Relaxed structures: C2/c LuNbO4(110) on Fm-3m BaS(100)

2 cells of LuNbO4(110) on 3 of BaS(100), with [1-10] along [001]; the film is strained by +4.2% and −1.5% in the plane and −0.9% along its normal. The learned potential PET-MAD placed the film on the substrate, for up to three pairs of terminations. DFT then relaxed up to 6 Å on each side of the interface, with the rest of the substrate held and the rest of the film rigid, and the same atoms of each slab alone.

The interface (18 Ba, 16 Lu, 16 Nb, 64 O and 18 S atoms), relaxed in r2SCAN+rVV10:
132
Lattice="4.517 4.517 0 -9.034 4.517 0 0 0 50.4" pbc="T T F"
S 0.002 0.002 7.179
Ba -2.255 2.259 7.173
S -4.515 4.519 7.179
S 0.002 4.519 7.179
Ba -6.772 6.776 7.173
Ba -2.255 6.776 7.173
Ba 0.004 0.004 10.313
S -2.257 2.264 10.305
S 2.26 2.264 10.305
Ba -4.513 4.521 10.313
Ba 0.004 4.521 10.313
S -2.257 6.781 10.305
S 0 0 13.521
Ba -2.259 2.258 13.521
Ba 2.259 2.259 13.521
S -4.517 4.517 13.521
S 0 4.517 13.521
Ba -2.259 6.775 13.521
Ba 0 0 16.715
S -2.259 2.258 16.715
S 2.259 2.259 16.715
Ba -4.517 4.517 16.715
Ba 0 4.517 16.715
S -2.259 6.775 16.715
Ba 2.225 2.248 19.856
S -4.429 4.544 19.913
S 4.479 4.494 19.854
Ba -2.204 6.837 19.93
Ba -2.287 2.222 19.952
S -0.075 4.514 20.025
S -6.842 6.665 22.828
Ba -4.577 8.967 22.984
Ba -4.331 4.758 23.107
S -2.143 7.133 23.212
S -2.346 2.056 23.336
Ba -0.04 4.313 23.344
O 3.381 3.658 25.468
O -1.068 5.652 25.623
O -4.861 5.087 25.659
Lu -6.337 3.376 25.849
Lu -1.829 1.414 25.943
O -0.186 2.84 25.982
O -7.172 5.463 26.422
O -2.642 3.345 26.575
Nb -5.283 6.736 26.55
Nb -0.636 4.435 26.905
O -3.49 7.226 27.019
O 1.12 5.137 27.178
O -5.356 2.932 27.647
O -0.796 0.712 27.68
Nb 0.911 1.391 27.978
Nb -3.667 3.609 28.124
O -6.203 7.074 28.252
O -1.686 4.806 28.498
O 0.348 3.103 28.734
O -4.179 5.311 28.785
Lu 2.093 4.579 29.108
Lu -2.493 6.835 29.089
O -7.337 4.711 29.164
O -2.814 2.418 29.252
O -5.277 3.279 30.246
O -0.761 1.035 30.293
Lu -1.14 3.44 30.343
Lu -5.678 5.688 30.333
O 0.587 4.948 30.729
O -3.951 7.21 30.7
O 2.588 3.252 31.006
O -1.93 5.511 31.006
Nb 0.071 6.659 31.471
Nb -4.446 8.918 31.471
O -2.808 2.922 31.822
O -7.325 5.181 31.822
O -0.143 2.844 32.212
O -4.66 5.103 32.212
Nb 1.503 3.617 32.554
Nb -3.014 5.875 32.554
O 3.511 4.767 33.022
O -1.006 7.025 33.022
O 0.995 5.312 33.333
O -3.522 7.571 33.333
Lu -1.8 2.33 33.711
Lu -6.317 4.588 33.711
O 2.303 2.464 33.771
O -2.214 4.722 33.771
O -0.135 3.288 34.86
O -4.652 5.547 34.86
Lu -0.546 5.674 34.916
Lu -5.063 7.933 34.916
O -3.335 2.689 35.302
O -7.852 4.948 35.302
O -1.334 0.983 35.603
O -5.851 3.241 35.603
Nb 0.666 2.131 36.069
Nb -3.851 4.39 36.069
O 2.305 2.911 36.42
O -2.212 5.17 36.42
O 0.453 5.092 36.809
O -4.064 7.35 36.809
Nb -2.418 1.347 37.152
Nb -6.935 3.606 37.152
O -0.41 2.497 37.62
O -4.927 4.756 37.62
O -2.926 3.043 37.93
O -7.443 5.301 37.93
Lu -1.22 4.599 38.32
O 2.969 4.715 38.304
Lu -5.737 6.858 38.32
O -1.548 6.974 38.304
Lu 0.087 1.177 39.521
Lu -4.43 3.435 39.521
O 0.444 5.529 39.519
O -4.073 7.788 39.519
O 1.736 2.716 39.861
O -2.78 4.974 39.861
O -0.74 3.224 40.363
O -5.257 5.482 40.363
Nb 1.168 4.33 40.734
Nb -3.349 6.588 40.734
O 2.871 5.134 40.916
O -1.646 7.392 40.916
O -3.509 2.99 41.576
O -8.026 5.249 41.576
Nb -1.746 3.604 41.992
Nb -6.263 5.863 41.992
O 0.135 4.808 42.258
O -4.382 7.066 42.258
O 2.226 3.079 42.614
O -2.291 5.337 42.614
Lu 3.785 4.622 42.667
Lu -0.732 6.881 42.667
O -1.303 2.264 43.175
O -5.82 4.522 43.175

The strained slab of C2/c LuNbO4(110) alone (16 Lu, 16 Nb and 64 O atoms), relaxed in r2SCAN+rVV10:
96
Lattice="4.517 4.517 0 -9.034 4.517 0 0 0 32" pbc="T T F"
O 3.429 3.467 7.226
O -1.087 5.726 7.226
Lu -1.646 1.138 7.708
Lu -6.163 3.397 7.708
O -0.084 2.65 7.774
O -4.601 4.909 7.774
O -2.504 3.19 8.118
O -7.021 5.449 8.118
Nb -0.624 4.396 8.405
Nb -5.141 6.654 8.405
O 1.151 5.019 8.779
O -3.366 7.277 8.779
O -0.743 0.612 9.441
O -5.26 2.871 9.44
Nb 0.964 1.419 9.631
Nb -3.553 3.678 9.631
O -1.643 4.791 10.017
O -6.16 7.049 10.017
O 0.393 3.053 10.474
O -4.124 5.312 10.474
O -2.819 2.465 10.836
Lu 2.064 4.57 10.822
O -7.336 4.724 10.836
Lu -2.453 6.829 10.822
O -0.818 1.04 12.014
O -5.335 3.299 12.014
Lu -1.156 3.41 12.015
Lu -5.673 5.669 12.015
O 0.557 4.952 12.388
O -3.96 7.21 12.388
O 2.571 3.25 12.692
O -1.946 5.508 12.692
Nb 0.055 6.656 13.158
Nb -4.462 8.915 13.158
O -2.824 2.919 13.508
O -7.341 5.178 13.508
O -0.159 2.841 13.898
O -4.676 5.1 13.898
Nb 1.487 3.614 14.241
Nb -3.03 5.872 14.241
O 3.495 4.764 14.709
O -1.022 7.022 14.709
O 0.979 5.31 15.019
O -3.538 7.568 15.019
Lu -1.816 2.327 15.397
Lu -6.333 4.585 15.397
O 2.287 2.461 15.457
O -2.231 4.72 15.457
O -0.151 3.285 16.546
O -4.668 5.544 16.546
Lu -0.562 5.672 16.602
Lu -5.079 7.93 16.602
O -3.351 2.687 16.988
O -7.868 4.945 16.988
O -1.35 0.98 17.29
O -5.867 3.239 17.29
Nb 0.65 2.128 17.756
Nb -3.867 4.387 17.756
O 2.288 2.908 18.106
O -2.229 5.167 18.106
O 0.437 5.089 18.496
O -4.08 7.347 18.496
Nb -2.434 1.345 18.838
Nb -6.951 3.603 18.838
O -0.427 2.495 19.306
O -4.944 4.753 19.306
O -2.942 3.04 19.617
O -7.459 5.299 19.617
Lu -1.236 4.597 20.006
O 2.953 4.712 19.99
Lu -5.753 6.855 20.006
O -1.564 6.971 19.99
Lu 0.071 1.174 21.207
Lu -4.446 3.433 21.207
O 0.428 5.527 21.205
O -4.089 7.785 21.205
O 1.72 2.713 21.547
O -2.797 4.972 21.547
O -0.756 3.221 22.05
O -5.273 5.48 22.05
Nb 1.152 4.327 22.421
Nb -3.365 6.586 22.421
O 2.855 5.131 22.603
O -1.662 7.39 22.603
O -3.525 2.987 23.263
O -8.042 5.246 23.263
Nb -1.762 3.602 23.678
Nb -6.279 5.86 23.678
O 0.119 4.805 23.944
O -4.398 7.064 23.944
O 2.21 3.076 24.3
O -2.307 5.335 24.3
Lu 3.769 4.62 24.353
Lu -0.748 6.878 24.353
O -1.319 2.261 24.861
O -5.836 4.52 24.861
